Relaxed structures from a DFT study of CF4 adsorbed on Si(100)-(2×1), with one Cl on each dimer atom

They can include metastable forms and reference structures, such as a clean host or a free molecule. Learned potentials proposed many of the starting structures, and made any amorphous part.

A slab (CCl8F4H16Si56), relaxed in r2SCAN+rVV10 with the first 32 atoms held:
85
Lattice="10.8715 0 0 0 10.8715 0 0 0 28" pbc="T T F"
H 0.805 0.805 5.004
H 6.24 0.804 5
H 1.913 1.913 5.004
H 7.35 1.914 5
H 3.523 3.523 5.004
H 8.958 3.522 5
H 4.63 4.63 5.004
H 10.068 4.632 5
H 0.804 6.24 5
H 6.241 6.241 5.004
H 7.348 7.348 5.004
H 1.914 7.35 5
H 3.522 8.958 5
H 8.959 8.959 5.004
H 4.632 10.068 5
H 10.066 10.066 5.004
Si 0 0 5.927
Si 5.436 0 5.927
Si 2.718 2.718 5.927
Si 8.154 2.718 5.927
Si 0 5.436 5.927
Si 5.436 5.436 5.927
Si 2.718 8.154 5.927
Si 8.154 8.154 5.927
Si 4.077 1.359 7.286
Si 9.513 1.359 7.286
Si 1.359 4.077 7.286
Si 6.795 4.077 7.286
Si 4.077 6.795 7.286
Si 9.513 6.795 7.286
Si 1.359 9.513 7.286
Si 6.795 9.513 7.286
Si 8.132 0.022 8.643
Si 5.457 2.696 8.643
Si 10.85 2.74 8.643
Si 8.175 5.415 8.643
Si 2.696 5.458 8.643
Si 0.022 8.132 8.642
Si 5.414 8.176 8.643
Si 2.74 10.85 8.643
Si 1.36 1.359 9.921
Si 4.077 4.077 9.922
Si 6.795 6.795 9.923
Si 9.512 9.512 9.921
Si 6.795 1.359 10.076
Si 9.513 4.078 10.076
Si 1.36 6.795 10.077
Si 4.077 9.513 10.077
Si 0 0 11.242
Si 2.719 2.718 11.244
Si 5.436 5.436 11.245
Si 8.154 8.154 11.244
Si 5.436 0 11.473
Si 8.153 2.719 11.472
Si 0 5.436 11.473
Si 2.719 8.153 11.474
Si 9.578 1.293 12.72
Si 4.012 1.425 12.725
Si 1.425 4.012 12.723
Si 6.73 4.143 12.725
Si 4.143 6.729 12.727
Si 9.448 6.861 12.725
Si 6.86 9.447 12.725
Si 1.294 9.579 12.723
Si 2.215 0.504 13.936
Si 0.504 2.213 13.931
Si 4.933 3.221 13.939
Si 3.221 4.931 13.939
Si 7.652 5.939 13.939
Si 5.941 7.649 13.939
Si 10.368 8.66 13.935
Si 8.657 10.37 13.936
Cl 2.709 0.01 15.873
Cl 5.43 2.726 15.874
Cl 10.87 2.702 15.867
Cl 2.717 5.42 15.874
Cl 8.155 5.438 15.871
Cl 5.443 8.145 15.875
Cl 10.865 8.168 15.87
Cl 8.161 10.867 15.871
F 0.05 5.714 17.939
F 9.715 4.052 18.614
F 0.994 3.985 18.827
C 10.801 4.769 18.859
F 10.699 5.328 20.054

A slab (CCl8F4H16Si56), relaxed in r2SCAN+rVV10 with the first 32 atoms held:
85
Lattice="10.8715 0 0 0 10.8715 0 0 0 28" pbc="T T F"
H 0.805 0.805 5.004
H 6.24 0.804 5
H 1.913 1.913 5.004
H 7.35 1.914 5
H 3.523 3.523 5.004
H 8.958 3.522 5
H 4.63 4.63 5.004
H 10.068 4.632 5
H 0.804 6.24 5
H 6.241 6.241 5.004
H 7.348 7.348 5.004
H 1.914 7.35 5
H 3.522 8.958 5
H 8.959 8.959 5.004
H 4.632 10.068 5
H 10.066 10.066 5.004
Si 0 0 5.927
Si 5.436 0 5.927
Si 2.718 2.718 5.927
Si 8.154 2.718 5.927
Si 0 5.436 5.927
Si 5.436 5.436 5.927
Si 2.718 8.154 5.927
Si 8.154 8.154 5.927
Si 4.077 1.359 7.286
Si 9.513 1.359 7.286
Si 1.359 4.077 7.286
Si 6.795 4.077 7.286
Si 4.077 6.795 7.286
Si 9.513 6.795 7.286
Si 1.359 9.513 7.286
Si 6.795 9.513 7.286
Si 8.132 0.022 8.643
Si 5.458 2.696 8.643
Si 10.85 2.74 8.643
Si 8.176 5.414 8.643
Si 2.696 5.458 8.643
Si 0.022 8.133 8.643
Si 5.414 8.176 8.643
Si 2.74 10.85 8.643
Si 1.359 1.359 9.923
Si 4.077 4.077 9.921
Si 6.796 6.795 9.922
Si 9.513 9.513 9.923
Si 6.795 1.359 10.077
Si 9.513 4.077 10.077
Si 1.359 6.795 10.077
Si 4.077 9.513 10.077
Si 0 0.001 11.246
Si 2.718 2.718 11.244
Si 5.436 5.436 11.242
Si 8.154 8.154 11.245
Si 5.436 0 11.474
Si 8.154 2.718 11.474
Si 0 5.436 11.474
Si 2.717 8.155 11.473
Si 9.579 1.294 12.727
Si 4.011 1.424 12.725
Si 1.424 4.011 12.724
Si 6.729 4.143 12.723
Si 4.143 6.73 12.721
Si 9.447 6.86 12.725
Si 6.861 9.448 12.725
Si 1.294 9.578 12.726
Si 2.215 0.503 13.939
Si 0.505 2.215 13.939
Si 4.932 3.222 13.936
Si 3.223 4.933 13.932
Si 7.648 5.94 13.936
Si 5.938 7.651 13.936
Si 10.369 8.655 13.94
Si 8.658 10.367 13.94
Cl 2.71 0.007 15.874
Cl 0.016 2.72 15.874
Cl 5.426 2.728 15.873
Cl 2.733 5.439 15.867
Cl 8.139 5.443 15.871
Cl 5.441 8.147 15.871
Cl 10.869 8.152 15.873
Cl 8.163 10.865 15.875
F 10.58 5.381 17.946
F 1.386 6.557 18.636
F 1.432 4.401 18.808
C 0.658 5.473 18.864
F 0.106 5.559 20.063

A slab (CCl8F4H16Si56), relaxed in r2SCAN+rVV10 with the first 32 atoms held:
85
Lattice="10.8715 0 0 0 10.8715 0 0 0 28" pbc="T T F"
H 0.805 0.805 5.004
H 6.24 0.804 5
H 1.913 1.913 5.004
H 7.35 1.914 5
H 3.523 3.523 5.004
H 8.958 3.522 5
H 4.63 4.63 5.004
H 10.068 4.632 5
H 0.804 6.24 5
H 6.241 6.241 5.004
H 7.348 7.348 5.004
H 1.914 7.35 5
H 3.522 8.958 5
H 8.959 8.959 5.004
H 4.632 10.068 5
H 10.066 10.066 5.004
Si 0 0 5.927
Si 5.436 0 5.927
Si 2.718 2.718 5.927
Si 8.154 2.718 5.927
Si 0 5.436 5.927
Si 5.436 5.436 5.927
Si 2.718 8.154 5.927
Si 8.154 8.154 5.927
Si 4.077 1.359 7.286
Si 9.513 1.359 7.286
Si 1.359 4.077 7.286
Si 6.795 4.077 7.286
Si 4.077 6.795 7.286
Si 9.513 6.795 7.286
Si 1.359 9.513 7.286
Si 6.795 9.513 7.286
Si 8.132 0.022 8.643
Si 5.458 2.696 8.643
Si 10.85 2.74 8.643
Si 8.176 5.414 8.643
Si 2.696 5.457 8.643
Si 0.022 8.132 8.643
Si 5.414 8.176 8.643
Si 2.74 10.85 8.643
Si 1.359 1.359 9.922
Si 4.077 4.077 9.922
Si 6.795 6.795 9.922
Si 9.512 9.513 9.922
Si 6.795 1.359 10.078
Si 9.512 4.077 10.077
Si 1.359 6.795 10.077
Si 4.077 9.514 10.077
Si 0 0 11.244
Si 2.719 2.718 11.244
Si 5.437 5.436 11.244
Si 8.154 8.154 11.245
Si 5.436 0.001 11.475
Si 8.154 2.718 11.475
Si 0 5.436 11.474
Si 2.718 8.155 11.473
Si 9.579 1.294 12.726
Si 4.012 1.425 12.727
Si 1.424 4.011 12.723
Si 6.729 4.143 12.726
Si 4.144 6.731 12.722
Si 9.447 6.861 12.726
Si 6.86 9.447 12.726
Si 1.293 9.579 12.724
Si 2.215 0.502 13.938
Si 0.505 2.215 13.94
Si 4.931 3.224 13.94
Si 3.221 4.935 13.933
Si 7.651 5.939 13.939
Si 5.94 7.65 13.939
Si 10.368 8.658 13.939
Si 8.658 10.369 13.938
Cl 0.007 2.718 15.873
Cl 5.426 2.735 15.878
Cl 2.718 5.444 15.864
Cl 8.147 5.443 15.874
Cl 5.443 8.143 15.875
Cl 10.864 8.161 15.874
Cl 2.716 10.864 15.868
Cl 8.16 10.867 15.873
F 2.72 2.515 18.002
F 1.575 4.196 18.738
C 2.657 3.456 18.93
F 3.734 4.222 18.859
F 2.596 2.892 20.126

A slab (CCl8F4H16Si56), relaxed in r2SCAN+rVV10 with the first 32 atoms held:
85
Lattice="10.8715 0 0 0 10.8715 0 0 0 28" pbc="T T F"
H 0.805 0.805 5.004
H 6.24 0.804 5
H 1.913 1.913 5.004
H 7.35 1.914 5
H 3.523 3.523 5.004
H 8.958 3.522 5
H 4.63 4.63 5.004
H 10.068 4.632 5
H 0.804 6.24 5
H 6.241 6.241 5.004
H 7.348 7.348 5.004
H 1.914 7.35 5
H 3.522 8.958 5
H 8.959 8.959 5.004
H 4.632 10.068 5
H 10.066 10.066 5.004
Si 0 0 5.927
Si 5.436 0 5.927
Si 2.718 2.718 5.927
Si 8.154 2.718 5.927
Si 0 5.436 5.927
Si 5.436 5.436 5.927
Si 2.718 8.154 5.927
Si 8.154 8.154 5.927
Si 4.077 1.359 7.286
Si 9.513 1.359 7.286
Si 1.359 4.077 7.286
Si 6.795 4.077 7.286
Si 4.077 6.795 7.286
Si 9.513 6.795 7.286
Si 1.359 9.513 7.286
Si 6.795 9.513 7.286
Si 8.132 0.022 8.643
Si 5.458 2.696 8.643
Si 10.85 2.74 8.643
Si 8.176 5.414 8.643
Si 2.696 5.458 8.643
Si 0.022 8.132 8.643
Si 5.414 8.175 8.642
Si 2.74 10.85 8.643
Si 1.359 1.359 9.922
Si 4.077 4.077 9.922
Si 6.795 6.795 9.922
Si 9.513 9.513 9.922
Si 6.795 1.359 10.076
Si 9.513 4.077 10.077
Si 1.359 6.795 10.077
Si 4.077 9.512 10.076
Si 0 0 11.243
Si 2.718 2.719 11.244
Si 5.436 5.436 11.244
Si 8.154 8.153 11.243
Si 5.436 0 11.472
Si 8.154 2.718 11.473
Si 0 5.436 11.474
Si 2.718 8.153 11.473
Si 9.579 1.294 12.724
Si 4.012 1.425 12.722
Si 1.425 4.011 12.725
Si 6.729 4.143 12.724
Si 4.143 6.729 12.725
Si 9.447 6.86 12.725
Si 6.861 9.447 12.723
Si 1.293 9.578 12.723
Si 2.215 0.503 13.934
Si 0.504 2.214 13.938
Si 4.933 3.221 13.936
Si 3.222 4.932 13.938
Si 7.649 5.94 13.938
Si 5.939 7.652 13.938
Si 10.368 8.658 13.937
Si 8.657 10.368 13.936
Cl 2.715 0.003 15.868
Cl 0.009 2.707 15.874
Cl 5.429 2.718 15.87
Cl 2.728 5.426 15.875
Cl 8.145 5.442 15.874
Cl 5.442 8.158 15.871
Cl 10.866 8.161 15.872
Cl 8.155 10.864 15.87
F 6.167 0.639 18.373
F 4.59 10.034 18.469
F 4.124 1.261 18.711
C 5.021 0.318 18.953
F 5.204 0.207 20.259
